Relaxed structures from a DFT study of a Si vacancy near the interface of Si3N4 on Si(001)

They can include metastable forms and reference structures, such as a clean host or a free molecule. Learned potentials proposed many of the starting structures, and made any amorphous part.

A periodic cell (H36N144Si325, charge -1, net moment 1 μB), relaxed in HSE06:
505
Lattice="11.5491 11.5491 0 -11.5491 11.5491 0 0.5542 0.4135 28.1478" pbc="T T T"
Si -4.983 8.957 0.028
N 6.858 15.126 0.018
N -4.625 15.273 0.04
N -0.129 5.056 0.093
N -4.989 10.644 0.125
N -0.081 16.612 0.119
N -0.641 20.574 0.113
N 6.746 10.767 0.238
H -4.45 18.362 0.233
H 0.126 6.02 0.26
H 0.207 17.567 0.284
Si 9.809 12.42 0.41
N 4.179 11.745 0.536
N -7.471 15.528 0.476
N 4.052 15.495 0.473
Si 7.383 9.207 0.598
N -7.387 11.787 0.587
Si -1.828 12.035 0.787
Si -1.619 4.601 0.955
Si -1.823 8.495 0.957
Si -1.581 16.216 0.978
Si 2.524 3.485 1.145
Si 2.579 11.493 1.215
Si 2.508 14.997 1.154
Si -5.863 15.441 1.22
Si 5.655 15.369 1.211
Si 2.996 7.72 1.267
Si -8.989 11.517 1.26
Si 2.877 19.227 1.34
Si -5.891 11.43 1.411
Si 5.658 11.452 1.41
Si 5.437 7.931 1.485
Si -6.291 7.826 1.557
Si -1.351 20.253 1.729
N 8.541 9.293 1.956
Si -1.592 2.41 2.167
Si -1.564 13.96 2.204
Si 2.198 5.689 2.311
Si -1.744 6.415 2.366
Si 2.184 17.171 2.374
Si -5.614 5.807 2.514
Si 2.196 9.589 2.525
Si -1.893 10.226 2.477
Si -5.522 13.502 2.539
Si -5.6 17.428 2.544
Si -1.612 17.933 2.531
Si -9.3 9.59 2.565
Si 5.984 13.492 2.577
Si 2.299 13.324 2.696
Si -9.25 13.363 2.698
Si -5.794 9.682 2.924
Si 5.621 9.715 2.947
Si 7.839 9.66 3.58
Si 0.111 21.181 3.558
Si 0.199 2.102 3.718
Si 0.234 6.045 3.665
Si 0.131 9.843 3.733
Si -3.486 13.696 3.713
Si 8.058 13.704 3.673
Si -3.627 6.035 3.769
Si 0.227 13.658 3.771
Si -3.594 17.544 3.8
Si 0.299 17.478 3.806
Si 4.014 5.781 3.879
Si -3.689 9.834 3.948
Si 4.025 17.302 3.898
Si -7.364 13.481 4.035
Si 4.16 13.479 4.063
Si -7.656 9.711 4.222
Si 3.779 9.729 4.239
Si -11.419 11.629 5.002
Si 8.016 11.672 4.969
Si -3.587 4.052 5.1
Si 0.206 4.069 5.059
Si 0.2 7.898 5.127
Si -3.583 15.584 5.133
Si 0.247 19.404 5.149
Si -3.663 7.869 5.236
Si 7.908 7.882 5.161
Si 0.198 11.731 5.17
Si -3.63 11.802 5.216
Si 0.244 15.558 5.168
Si 3.977 7.691 5.313
Si -7.468 15.472 5.284
Si 4.079 15.461 5.316
Si 3.995 19.228 5.322
Si -7.514 11.662 5.467
Si 4.026 11.66 5.487
Si -1.686 4.033 6.487
Si 2.081 4.003 6.526
Si -1.706 7.835 6.542
Si 5.985 7.835 6.548
Si 6.115 11.645 6.532
Si 9.834 11.658 6.484
Si -1.688 15.565 6.532
Si 6.063 15.552 6.549
Si -1.701 19.383 6.51
Si -5.58 7.815 6.6
Si 2.048 7.822 6.607
Si -9.561 11.687 6.571
Si -1.709 11.701 6.585
Si 2.114 15.536 6.602
Si -5.503 15.557 6.556
Si 2.075 19.366 6.626
Si -5.515 11.716 6.675
Si 2.037 11.734 6.687
Si -1.712 2.088 7.837
Si 2.033 2.093 7.909
Si -1.711 5.919 7.919
Si 2.07 5.9 7.94
Si -1.719 9.745 7.943
Si 6.013 9.739 7.928
Si -9.458 9.757 7.947
Si 6.043 13.612 7.89
Si -1.712 13.661 7.924
Si -5.547 17.475 7.925
Si -1.716 17.481 7.916
Si -1.715 21.29 7.905
Si -5.552 5.902 7.954
Si -5.554 9.738 7.968
Si 2.091 9.746 7.966
Si -5.556 13.672 7.973
Si 2.075 13.662 8.009
Si 2.084 17.454 7.969
Si 0.148 2.109 9.296
Si -3.634 5.924 9.302
Si 0.182 5.909 9.324
Si 4.034 5.939 9.253
Si -3.642 9.721 9.333
Si 0.19 9.727 9.345
Si 7.915 9.719 9.306
Si -7.514 9.762 9.29
Si 4.056 9.757 9.274
Si 4.076 13.646 9.256
Si -7.548 13.664 9.252
Si -3.624 13.673 9.314
Si 7.945 13.655 9.264
Si -3.64 17.48 9.295
Si 0.178 17.468 9.327
Si 4.039 17.48 9.284
Si 0.186 21.279 9.321
Si 0.16 13.675 9.357
Si 4.005 4.043 10.642
Si -7.521 11.716 10.585
Si -3.646 11.711 10.605
Si 0.183 11.702 10.63
Si 4.048 11.704 10.585
Si 7.915 11.708 10.579
Si 11.731 11.703 10.605
Si -3.648 4.026 10.682
Si 0.176 4.023 10.707
Si -3.661 7.798 10.731
Si 0.193 7.797 10.736
Si 4.037 7.828 10.673
Si -3.656 15.598 10.702
Si 0.18 15.596 10.735
Si 4.037 15.576 10.652
Si -3.658 19.354 10.72
Si 0.191 19.357 10.731
Si 4.028 19.379 10.687
Si -9.436 11.735 11.947
Si 2.127 11.737 11.947
Si -5.592 11.754 11.919
Si 5.977 11.751 11.911
Si -1.739 11.656 11.97
Si 9.815 11.655 11.952
Si -5.632 15.612 12.021
Si 5.94 15.61 12.027
Si -1.738 4.044 12.068
Si 2.119 4.057 12.067
Si -5.619 7.816 12.09
Si -1.739 7.77 12.1
Si 2.138 7.817 12.102
Si 5.935 7.814 12.082
Si -1.741 15.61 12.083
Si 2.137 15.606 12.072
Si -1.74 19.325 12.096
Si 2.13 19.368 12.11
Si 2.153 2.089 13.341
Si 9.805 9.748 13.35
Si 2.088 9.84 13.32
Si -5.569 9.853 13.279
Si 5.993 9.853 13.27
Si -1.734 13.6 13.263
Si 2.157 13.639 13.343
Si 9.818 13.59 13.258
Si -5.661 13.662 13.307
Si 5.898 13.657 13.305
Si 2.081 21.39 13.328
Si -1.75 9.742 13.357
Si 5.888 5.896 13.543
Si 5.893 17.446 13.547
Si -1.739 5.897 13.576
Si 2.147 5.912 13.579
Si -1.74 17.459 13.585
Si 2.151 17.464 13.585
Si -3.689 13.567 14.523
Si 7.866 13.561 14.524
Si 0.187 2.012 14.588
Si -7.5 10.004 14.578
Si 4.059 10.012 14.562
Si 0.189 13.572 14.589
Si -3.686 9.727 14.684
Si 7.874 9.73 14.678
Si 0.168 9.771 14.705
Si 0.164 21.318 14.715
Si -7.521 13.728 14.786
Si 4.035 13.736 14.783
Si -3.729 5.836 14.912
Si -3.733 17.388 14.914
Si 0.219 5.91 14.972
Si 0.22 17.467 14.978
Si 4.029 5.912 15.098
Si 4.03 17.466 15.104
Si -3.702 11.72 15.918
Si 7.854 11.717 15.921
Si -7.444 8.21 15.992
Si 4.116 8.211 15.965
Si 0.096 11.724 16.01
Si 11.646 11.719 16.022
Si 0.17 3.778 16.093
Si 7.777 7.861 16.15
Si -7.541 11.818 16.129
Si 4.015 11.823 16.118
Si -3.684 15.283 16.079
Si 0.172 15.338 16.099
Si 7.864 15.282 16.074
Si -3.785 7.854 16.156
Si 0.288 7.97 16.235
Si 0.285 19.521 16.252
Si -7.554 15.344 16.569
Si 3.994 15.357 16.565
H -1.93 9.801 17.105
H 9.618 9.799 17.124
Si -1.755 3.147 17.284
Si -1.807 8.312 17.301
Si -1.863 12.229 17.271
Si 9.688 12.223 17.284
Si -1.753 14.702 17.287
Si -1.808 19.86 17.326
Si 2.352 8.679 17.386
Si -5.521 11.703 17.386
Si 6.03 11.708 17.381
Si -9.562 11.781 17.414
Si 1.989 11.793 17.392
Si 2.339 20.231 17.419
Si -5.656 8.525 17.481
Si 5.902 8.528 17.457
Si 6.163 14.776 17.644
Si 1.807 3.3 17.735
Si -5.38 14.759 17.652
Si 1.808 14.871 17.742
N -5.462 10.133 18.165
N 6.083 10.134 18.16
N 2.105 10.248 18.242
N -9.446 10.247 18.282
N 6.271 13.114 18.445
N 1.628 1.636 18.487
N 2.77 7.428 18.531
N -5.272 13.096 18.46
N 1.624 13.198 18.47
N 2.748 19.008 18.588
N 5.641 7.379 18.733
H 6.388 6.703 18.843
N -5.92 7.41 18.791
N -1.748 3.996 18.869
N 1.332 4.516 18.937
H -5.203 6.694 18.858
H 0.037 7.186 18.865
H -4.729 10.098 18.881
H 6.809 10.096 18.883
N -1.746 15.54 18.878
N -4.901 15.875 18.949
N 6.643 15.899 18.939
H 0.032 18.772 18.919
N 1.333 16.081 18.956
N 4.014 5.09 19.427
Si 4.171 6.826 19.405
N -0.417 9.89 19.424
Si 9.935 11.149 19.406
Si -1.616 11.155 19.386
N -0.412 21.433 19.442
Si 1.354 7.329 19.519
N 4.004 16.685 19.457
Si 4.149 18.42 19.462
Si -1.726 8.718 19.612
Si 1.343 18.911 19.587
Si -1.725 20.266 19.644
Si -3.328 4.076 19.67
Si -3.325 15.615 19.683
Si -0.223 4.243 19.76
Si 1.245 10.151 19.776
Si -0.223 15.797 19.773
Si 1.242 21.704 19.823
Si 0.784 12.921 20.039
Si 0.788 1.366 20.059
N -2.793 10.08 20.115
N 8.767 10.081 20.146
N -0.875 12.424 20.199
N 10.678 12.421 20.212
Si -5.141 13.239 20.225
Si 6.401 13.266 20.207
Si -6.186 15.845 20.191
Si 5.363 15.88 20.189
Si 2.467 4.891 20.259
Si 2.459 16.465 20.284
H -1.495 13.197 20.41
H 10.058 13.194 20.425
N 1.631 8.728 20.523
N -3.73 14.169 20.62
N 7.815 14.187 20.61
N 1.623 20.297 20.605
N 0.502 2.926 20.658
N -6.453 14.249 20.707
N 5.092 14.285 20.689
N 0.506 14.474 20.666
N 1.736 6.331 20.8
H 3.992 10.293 20.842
N -9.959 11.54 20.835
N 1.592 11.54 20.787
H -7.595 10.229 20.94
N 1.714 17.891 20.854
N -2.254 7.769 20.982
H -5.412 8.698 21.026
H 6.151 8.706 21.02
N -2.249 19.319 21.012
N -3.157 5.056 21.084
N -3.152 16.594 21.101
N 4.145 7.162 21.175
N 4.106 18.745 21.24
N -0.605 5.062 21.268
N -0.61 16.609 21.285
Si 2.57 7.722 21.514
N -5.57 12.113 21.514
N 5.974 12.145 21.481
H -5.027 5.806 21.622
Si -3.197 9.228 21.597
Si 8.36 9.234 21.639
H -5.026 17.321 21.614
Si 2.522 19.277 21.619
Si -1.954 6.157 21.685
N -4.924 9.243 21.733
N 6.629 9.26 21.726
N -5.777 16.648 21.659
N 5.77 16.682 21.663
Si -1.959 17.713 21.717
N 3.086 4.37 21.805
N 3.083 15.939 21.827
N -7.577 10.403 21.943
N 3.984 10.424 21.853
Si -0.306 3.483 22.047
Si -3.235 15.125 21.998
Si 8.307 15.143 21.994
Si 4.874 13.37 22.147
Si -0.304 15.032 22.053
Si 4.276 5.697 22.208
Si 2.651 11.489 22.215
Si -6.676 13.339 22.167
Si 4.273 17.264 22.227
Si -5.858 10.579 22.31
Si 5.694 10.608 22.274
Si -8.919 11.475 22.286
N -1.769 2.764 22.376
N -8.387 13.124 22.38
N 3.158 13.144 22.352
N -1.758 14.295 22.376
H 0.042 8.749 22.475
H -0.01 20.417 22.734
Si 2.499 3.111 22.837
H -0.542 11.597 22.806
Si 2.495 14.67 22.846
H 10.997 11.558 22.886
N -0.25 7.96 23.038
N 2.391 8.091 23.092
N 0.82 3.042 23.213
N -2.58 9.55 23.224
N 0.813 14.613 23.236
N -0.305 19.56 23.186
N 2.337 19.64 23.211
N 8.944 9.558 23.272
N -2.274 6.432 23.413
N -2.271 17.979 23.444
N -3.539 15.332 23.703
N 8.008 15.373 23.701
Si -1.734 8.093 23.822
N 2.078 10.857 23.779
N -0.672 11.552 23.814
N -6.127 13.571 23.828
N 5.431 13.621 23.799
N 4.21 5.923 23.909
Si 1.102 7.436 23.926
N -9.501 10.851 23.867
N 10.854 11.522 23.891
N -3.337 12.49 23.866
N 8.213 12.518 23.889
Si -2.436 13.949 23.905
Si 9.111 13.973 23.915
N 4.208 17.507 23.93
N -5.506 10.814 24.02
N 6.017 10.877 23.96
Si -1.803 19.661 23.962
N 1.364 5.797 24.093
Si 1.036 18.999 24.061
H 4.415 7.948 24.196
Si -2.327 11.085 24.181
Si 9.184 11.081 24.245
N 1.332 17.356 24.162
Si 2.663 9.268 24.288
H 4.362 19.493 24.301
N 3.059 3.52 24.386
Si 6.563 12.452 24.436
N 3.067 15.088 24.386
Si 2.595 20.815 24.414
Si -3.157 5.336 24.48
H 0.607 5.285 24.537
Si -4.971 12.427 24.456
Si -3.156 16.854 24.464
N 4.287 8.857 24.624
H 0.594 16.817 24.603
Si 0.46 2.764 24.847
Si 2.825 5.204 24.753
N -7.307 8.842 24.759
Si 0.795 11.556 24.763
Si 2.82 16.761 24.762
N -4.528 17.756 24.832
N -4.513 6.301 24.889
Si 0.429 14.308 24.861
Si 0.748 23.088 24.858
Si 5.484 5.591 25.009
Si 5.488 17.192 25.025
N -1.248 2.57 25.06
N -1.28 14.088 25.087
Si -7.112 14.325 25.083
Si 4.458 14.349 25.068
Si 5.596 9.748 25.224
N 1.397 8.454 25.303
Si -6.015 9.774 25.31
N -1.455 8.416 25.542
N 1.284 13.042 25.539
N 1.3 20.024 25.45
N 1.275 1.492 25.574
N -1.584 20.014 25.709
N -6.338 15.66 25.804
N 5.23 15.69 25.791
N 0.431 4.112 25.895
N 6.941 8.785 25.856
N -2.747 10.847 25.856
N 8.738 10.867 25.904
N -2.422 4.918 26.012
N 0.392 15.625 25.95
N -2.41 16.485 26
N 0.338 10.729 26.135
Si -1.218 3.764 26.249
Si 0.114 9.054 26.244
N -4.98 12.562 26.197
N 6.528 12.58 26.178
Si 6.758 7.151 26.289
N -4.572 8.849 26.284
Si -2.73 9.237 26.348
N -7.647 13.259 26.329
N 3.908 13.272 26.298
Si -1.259 15.292 26.275
N 0.281 22.292 26.254
Si -4.783 7.084 26.441
Si -0.034 20.634 26.413
N 2.828 5.361 26.492
N 5.218 6.511 26.538
Si 8.537 9.255 26.467
N 4.78 10.554 26.478
N 2.825 16.887 26.501
N -6.789 10.578 26.565
N 5.196 18.066 26.573
Si 2.306 13.267 26.941
H -7.52 10.05 27.018
H 4.177 9.952 27.019
Si -3.549 11.949 27.036
Si 7.979 12.026 27
Si 5.015 12.149 26.958
Si -6.514 12.188 27.017
Si -9.26 13.279 26.979
Si 4.459 5.08 27.071
Si 4.451 16.607 27.076
Si 1.437 4.597 27.165
Si 1.438 16.124 27.18
N -3.612 18.374 27.493
Si -2.907 16.825 27.641
H -1.139 3.426 27.675
Si -2.964 5.121 27.676
N -3.757 6.618 27.688
N 9.003 13.145 27.651
H -1.352 14.866 27.673
Si 0.452 11.087 27.812
N 2.094 3.216 27.949
N -2.514 12.891 27.899
Si 0.377 22.733 27.91
H -3.15 7.35 28.041
H 3.084 8.31 28.011
N 0.058 9.267 28.012
N 2.038 11.887 27.997
H 7.753 14.574 28.048
N 2.077 14.73 27.953
N -2.699 9.017 28.055
N -9.546 11.92 28.063
H -3.751 14.721 28.067
H 3.027 19.803 28.062
